Computed properties of BaMn2NP (Cmcm)

BaMn2NP was derived from CaMn2NP (Cmcm; itself a constructed crystal) by replacing Ca by Ba.

Method
PBEsol: plane-wave DFT (VASP), gave the structure
HSE06: hybrid DFT (VASP), at the PBEsol geometry

Computing times, on virtual CPUs of a shared AMD EPYC server
Method | k-points | One run
PBEsol (VASP) | 9×9×5 | not given
r2SCAN-L (VASP) | 9×9×5 | not given
r2SCAN (VASP) | 9×9×5 | not given
HSE06 (VASP) | 5×5×3 | not given
PBEsol+DMFT (w2dynamics) | 10×10×6 | 9.4 min on 8 CPUs
One run is the wall time to compute the 10-atom cell from scratch, at fixed geometry with those k-points, plus any analysis of its bands, orbitals and charges, which differs between methods. DMFT's k-points and times are for primitive cells, which can have fewer atoms, and one run covers its bands and all the iterations of its loop.

The formation energy's elemental references include antiferromagnetic fcc Mn and orthorhombic P. The anisotropy is the energy with the spins across an axis, as a mean over such directions, less that with them along it. Here that axis is the orthorhombic axis of 10.64 Å. It is the spin-orbit part alone, with no dipolar or shape energy, for a perfectly ordered crystal at 0 K, from the magnetic force theorem on a finer k-mesh than the one listed (in the first method, 17×17×10). In tests on 17 metals, PBEsol gave the measured sign for 16, but came within a factor of two for only 10. Bulk BaMn2NP was computed with parallel spins. At its relaxed geometry under PBEsol, one antiparallel start ends about 120 meV per magnetic atom lower, so the moment, gap and stability given are not the ground state's.

Properties
Property | Method and value
Formation energy (eV/atom) | PBEsol gives −0.554
Spin moment per atom (μB) | PBEsol gives 0.50, HSE06 gives 1.26
Volume per atom (Å³) | PBEsol gives 14.54
Magnetocrystalline anisotropy (positive for an easy axis), in meV/atom | PBEsol gives −0.011

It has no band gap in PBEsol, and the states at the Fermi level are mainly Mn d. r2SCAN in the program VASP disagrees on the spin moment per atom, giving 1.93 μB. The machine-learned potential MACE-MPA-0 disagrees on the volume per atom, giving 15.89 Å³. Dynamical mean-field theory (PBEsol+DMFT in w2dynamics; U = 6.8 eV and J = 0.76 eV on Mn d; a static U of 6 eV on N p and 2 eV on P p) describes the paramagnet at 600 K. Such results depend on U and J, and some true Mott insulators stay metals. The paramagnet is a bad metal, in which d electrons of Mn scatter too strongly to form quasiparticles, so it has no mass enhancement. It has unscreened d moments of up to 2.3 μB.

Stability
At 0 K, the machine-learned potential MACE-MPA-0 finds no imaginary vibration in a supercell of 80 atoms.

Structure
The crystal is orthorhombic (Cmcm). Its primitive cell in extended XYZ format, in Å:
10
Lattice="2.0313 -5.3206 0 2.0313 5.3206 0 0 0 6.726" pbc="T T T"
N 0 0 0
N 0 0 3.363
P 2.031 2.434 1.681
P 2.031 -2.434 5.044
Ba 2.031 -0.545 1.681
Ba 2.031 0.545 5.044
Mn 2.031 -3.567 0.419
Mn 2.031 3.567 6.307
Mn 2.031 3.567 3.782
Mn 2.031 -3.567 2.944